Relaxed structures: C2/m AlWO4(20-1) on Fm-3m PbS(110)

2 cells of AlWO4(20-1) on 3 of PbS(110), with [010] along [001]; the film is strained by +4.1% and +0.1% in the plane and −1.4% along its normal. The learned potential PET-MAD placed the film on the substrate, for up to three pairs of terminations. DFT then relaxed up to 6 Å on each side of the interface, with the rest of the substrate held and the rest of the film rigid, and the same atoms of each slab alone.

The interface (28 Al, 112 O, 33 Pb, 33 S and 28 W atoms), relaxed in r2SCAN+rVV10:
234
Lattice="0 5.9444 0 -12.6099 0 0 0 0 60.48" pbc="T T F"
Pb -12.608 0.223 7.649
Pb -8.405 0.223 7.649
Pb -4.202 0.223 7.649
S -8.409 2.885 7.724
S -4.206 2.885 7.724
S -0.003 2.885 7.724
S -10.508 0.034 9.498
S -6.305 0.034 9.498
S -2.101 0.034 9.498
Pb -10.51 3.016 9.567
Pb -6.307 3.016 9.567
Pb -2.104 3.016 9.567
Pb -8.408 0.081 11.869
Pb -4.205 0.081 11.869
Pb -0.002 0.081 11.869
S -12.608 2.871 11.897
S -8.404 2.871 11.897
S -4.201 2.871 11.897
S -10.508 0 13.892
S -6.305 0 13.892
S -2.102 0 13.892
Pb -10.508 2.972 13.892
Pb -6.305 2.972 13.892
Pb -2.102 2.972 13.892
Pb -8.407 0 15.994
Pb -4.203 0 15.994
Pb 0 0 15.994
S -8.407 2.972 15.994
S -4.203 2.972 15.994
S 0 2.972 15.994
S -10.508 0 18.095
S -6.305 0 18.095
S -2.102 0 18.095
Pb -10.508 2.972 18.095
Pb -6.305 2.972 18.095
Pb -2.102 2.972 18.095
Pb -8.407 0 20.197
Pb -4.203 0 20.197
Pb 0 0 20.197
S -8.407 2.972 20.197
S -4.203 2.972 20.197
S 0 2.972 20.197
S -10.508 0 22.299
S -6.305 0 22.299
S -2.102 0 22.299
Pb -10.508 2.972 22.299
Pb -6.305 2.972 22.299
Pb -2.102 2.972 22.299
Pb -4.211 0.09 24.301
S -4.204 2.845 24.327
S -8.269 3.024 24.283
S -0.214 3.012 24.403
Pb -8.394 5.903 24.361
Pb -0.009 5.923 24.373
Pb -10.455 2.909 26.316
S -10.525 5.863 26.273
Pb -1.986 2.99 26.738
S -6.233 5.92 26.873
S -2.133 5.913 26.897
Pb -6.203 3.009 26.957
S -8.549 2.829 28.244
S -12.35 2.811 28.258
Pb -8.529 0.089 28.427
Pb -12.524 0.12 28.56
Pb -4.186 0.022 28.803
S -4.308 3.373 29.329
O -7.325 0.568 30.465
O -1.302 3.58 30.478
O -1.044 0.573 30.71
O -7.292 3.56 30.812
O -9.333 2.026 31.822
O -11.729 2.103 31.806
Al -4.257 3.537 31.774
O -11.722 4.993 31.788
O -9.333 5.075 31.809
W -7.351 1.947 31.899
O -5.437 1.965 31.925
O -3.007 2.039 31.913
W -1.079 2.228 31.873
W -1.078 4.9 31.905
O -5.429 5.13 31.901
O -3.023 5.057 31.891
W -7.346 5.152 31.925
Al -10.562 0.581 31.994
Al -10.481 3.547 32.135
Al -4.164 0.579 32.227
O -1.078 0.58 33.196
O -7.425 3.551 33.225
O -7.401 0.585 33.379
O -1.068 3.548 33.371
O -4.271 3.55 33.714
O -10.581 0.575 33.763
O -10.525 3.55 33.941
O -4.218 0.574 33.995
Al -1.138 0.578 35.048
Al -7.436 3.55 35.071
W -10.553 1.925 35.22
O -12.446 2.043 35.188
O -8.661 2.034 35.186
O -6.148 2.09 35.187
O -2.347 2.096 35.173
W -4.247 2.212 35.203
W -4.247 4.884 35.205
O -6.146 5.011 35.186
O -2.347 5.003 35.175
O -12.449 5.057 35.186
O -8.659 5.067 35.181
W -10.553 5.17 35.218
Al -7.357 0.579 35.278
Al -1.065 3.548 35.282
O -4.274 0.581 36.452
O -10.579 3.553 36.452
O -10.516 0.572 36.662
O -4.211 3.545 36.662
O -1.128 0.58 36.952
O -7.433 3.552 36.952
O -7.385 0.573 37.161
O -1.08 3.545 37.161
Al -4.301 0.58 38.307
Al -10.606 3.552 38.307
W -1.102 1.919 38.423
O -11.811 2.025 38.417
O -2.99 2.028 38.43
O -9.307 2.107 38.424
O -5.513 2.1 38.413
W -7.404 2.198 38.418
W -7.407 4.891 38.423
O -9.295 5 38.43
O -5.506 4.997 38.417
O -11.818 5.073 38.413
O -3.002 5.08 38.424
W -1.099 5.17 38.418
Al -10.51 0.578 38.535
Al -4.205 3.55 38.535
O -7.43 0.581 39.68
O -1.125 3.553 39.68
O -1.062 0.572 39.891
O -7.367 3.545 39.891
O -4.284 0.58 40.18
O -10.589 3.552 40.18
O -10.541 0.573 40.389
O -4.236 3.545 40.389
Al -7.457 0.58 41.535
Al -1.152 3.552 41.535
O -2.357 2.025 41.645
O -8.669 2.1 41.641
W -10.56 2.198 41.647
O -8.662 4.997 41.645
O -2.364 5.073 41.641
W -4.255 5.17 41.647
W -4.258 1.919 41.651
O -6.146 2.028 41.659
O -12.463 2.107 41.652
W -10.563 4.891 41.651
O -12.451 5 41.659
O -6.158 5.08 41.652
Al -1.056 0.578 41.763
Al -7.361 3.55 41.763
O -10.586 0.581 42.908
O -4.281 3.553 42.908
O -4.218 0.572 43.119
O -10.523 3.545 43.119
O -7.44 0.58 43.408
O -1.135 3.552 43.408
O -1.087 0.573 43.617
O -7.392 3.545 43.617
Al -10.613 0.58 44.763
Al -4.308 3.552 44.763
W -7.414 1.919 44.88
O -9.302 2.028 44.887
O -5.513 2.025 44.874
O -11.825 2.1 44.869
O -3.009 2.107 44.88
W -1.107 2.198 44.875
W -1.109 4.891 44.88
O -11.818 4.997 44.874
O -2.997 5 44.887
O -9.314 5.08 44.88
O -5.52 5.073 44.869
W -7.412 5.17 44.875
Al -4.213 0.578 44.992
Al -10.517 3.55 44.992
O -1.132 0.581 46.137
O -7.437 3.553 46.137
O -7.374 0.572 46.347
O -1.069 3.545 46.347
O -10.596 0.58 46.637
O -4.291 3.552 46.637
O -4.243 0.573 46.846
O -10.548 3.545 46.846
Al -1.158 0.579 48.029
Al -7.463 3.551 48.029
W -10.567 1.919 48.085
O -8.664 2.032 48.146
O -2.361 2.096 48.146
W -4.264 2.206 48.081
W -4.262 4.891 48.085
O -2.359 5.004 48.146
O -8.666 5.068 48.146
W -10.569 5.178 48.081
Al -7.366 0.577 48.241
O -12.47 2.014 48.158
O -6.167 2.113 48.153
Al -1.061 3.549 48.241
O -6.165 4.986 48.158
O -12.472 5.085 48.153
O -4.29 0.578 49.359
O -10.595 3.55 49.359
O -10.539 0.575 49.55
O -4.234 3.548 49.55
O -1.147 0.578 50.028
O -7.452 3.55 50.028
O -7.398 0.581 50.131
O -1.093 3.553 50.131
Al -4.321 0.577 51.135
Al -10.626 3.55 51.135
Al -10.559 0.577 51.311
Al -4.254 3.549 51.311
O -11.77 2.042 51.496
O -3.094 2.023 51.506
W -1.132 1.958 51.479
O -9.401 2.1 51.508
O -5.464 2.082 51.501
W -7.439 2.151 51.465
W -7.437 4.931 51.479
O -9.399 4.995 51.506
O -5.465 5.014 51.496
O -11.768 5.054 51.501
O -3.096 5.073 51.508
W -1.134 5.124 51.465
O -7.465 0.572 52.544
O -1.16 3.544 52.544
O -1.065 0.576 52.811
O -7.37 3.548 52.811

The strained slab of C2/m AlWO4(20-1) alone (28 Al, 112 O and 28 W atoms), relaxed in r2SCAN+rVV10:
168
Lattice="0 5.9444 0 -12.6099 0 0 0 0 35.84" pbc="T T F"
O -7.643 0.571 6.779
O -1.338 3.543 6.779
O -0.917 0.571 7.021
O -7.221 3.543 7.021
W -7.282 1.935 8.115
O -9.286 2.05 8.143
O -5.35 2.009 8.072
O -11.655 2.105 8.072
O -2.982 2.064 8.143
W -0.977 2.178 8.115
W -0.977 4.908 8.115
O -11.655 4.981 8.072
O -9.287 5.036 8.143
O -2.981 5.022 8.143
O -5.35 5.077 8.072
W -7.282 5.151 8.115
Al -10.461 0.571 8.257
Al -4.156 3.543 8.257
Al -4.088 0.571 8.448
Al -10.393 3.543 8.448
O -1.093 0.571 9.463
O -7.398 3.543 9.463
O -7.362 0.571 9.589
O -1.057 3.543 9.589
O -10.578 0.572 10.034
O -4.273 3.544 10.034
O -4.22 0.57 10.24
O -10.525 3.543 10.24
Al -1.133 0.572 11.312
Al -7.438 3.544 11.312
O -12.448 2.037 11.449
O -8.653 2.022 11.44
O -6.145 2.079 11.449
O -2.347 2.094 11.437
O -6.143 5.009 11.449
O -2.348 4.994 11.44
O -12.45 5.051 11.449
O -8.652 5.066 11.437
Al -7.365 0.571 11.526
W -10.551 1.919 11.492
W -4.246 2.194 11.49
Al -1.06 3.543 11.526
W -4.246 4.891 11.492
W -10.551 5.167 11.49
O -4.271 0.575 12.722
O -10.575 3.547 12.722
O -10.512 0.567 12.933
O -4.207 3.539 12.933
O -1.124 0.574 13.222
O -7.429 3.546 13.222
O -7.381 0.567 13.431
O -1.076 3.539 13.431
Al -4.297 0.575 14.577
Al -10.602 3.547 14.577
W -1.099 1.913 14.694
O -11.808 2.019 14.688
O -2.986 2.022 14.701
O -9.303 2.102 14.694
O -5.51 2.095 14.683
W -7.401 2.192 14.689
W -7.404 4.885 14.694
O -9.291 4.994 14.701
O -5.503 4.992 14.688
O -11.815 5.067 14.683
O -2.998 5.074 14.694
W -1.096 5.165 14.689
Al -10.507 0.572 14.805
Al -4.202 3.544 14.805
O -7.427 0.575 15.95
O -1.122 3.547 15.95
O -1.058 0.567 16.161
O -7.363 3.539 16.161
O -4.28 0.574 16.451
O -10.585 3.546 16.451
O -10.537 0.567 16.66
O -4.232 3.539 16.66
Al -7.453 0.575 17.805
Al -1.148 3.547 17.805
W -4.255 1.913 17.922
O -6.142 2.022 17.929
O -2.354 2.019 17.916
O -12.459 2.102 17.922
O -8.665 2.095 17.912
W -10.557 2.192 17.917
W -10.56 4.885 17.922
O -12.447 4.994 17.929
O -8.659 4.992 17.916
O -6.154 5.074 17.922
O -2.361 5.067 17.912
W -4.252 5.165 17.917
Al -1.053 0.572 18.034
Al -7.358 3.544 18.034
O -10.583 0.575 19.179
O -4.277 3.547 19.179
O -4.214 0.567 19.389
O -10.519 3.539 19.389
O -7.436 0.574 19.679
O -1.131 3.546 19.679
O -1.083 0.567 19.888
O -7.388 3.539 19.888
Al -10.609 0.575 21.034
Al -4.304 3.547 21.034
O -5.51 2.019 21.144
O -11.822 2.095 21.14
W -1.103 2.192 21.145
O -11.815 4.992 21.144
O -5.517 5.067 21.14
W -7.408 5.165 21.145
W -7.411 1.913 21.15
O -9.298 2.022 21.157
O -3.005 2.102 21.151
W -1.106 4.885 21.15
O -2.993 4.994 21.157
O -9.31 5.074 21.151
Al -4.209 0.572 21.262
Al -10.514 3.544 21.262
O -1.129 0.575 22.407
O -7.434 3.547 22.407
O -7.37 0.567 22.618
O -1.065 3.539 22.618
O -10.592 0.574 22.907
O -4.287 3.546 22.907
O -4.239 0.567 23.116
O -10.544 3.539 23.116
Al -1.154 0.573 24.3
Al -7.459 3.545 24.3
W -10.563 1.913 24.355
O -12.466 2.008 24.428
O -8.66 2.026 24.417
O -6.163 2.107 24.424
O -2.357 2.09 24.416
W -4.26 2.2 24.351
W -4.258 4.885 24.355
O -6.161 4.98 24.428
O -2.355 4.998 24.417
O -12.468 5.079 24.424
O -8.662 5.062 24.416
W -10.565 5.173 24.351
Al -7.362 0.571 24.511
Al -1.057 3.543 24.511
O -4.286 0.572 25.63
O -10.591 3.544 25.63
O -10.536 0.57 25.821
O -4.231 3.542 25.821
O -1.143 0.572 26.298
O -7.448 3.544 26.298
O -7.395 0.575 26.401
O -1.09 3.547 26.401
Al -4.317 0.572 27.405
Al -10.622 3.544 27.405
Al -10.555 0.571 27.582
Al -4.25 3.543 27.582
W -1.128 1.953 27.749
W -7.435 2.146 27.736
W -7.433 4.925 27.749
W -1.131 5.118 27.736
O -11.766 2.036 27.767
O -3.09 2.017 27.776
O -9.397 2.095 27.779
O -5.46 2.076 27.771
O -11.765 5.048 27.771
O -9.395 4.99 27.776
O -5.461 5.008 27.767
O -3.092 5.067 27.779
O -7.462 0.566 28.814
O -1.157 3.538 28.814
O -1.061 0.57 29.081
O -7.366 3.542 29.081
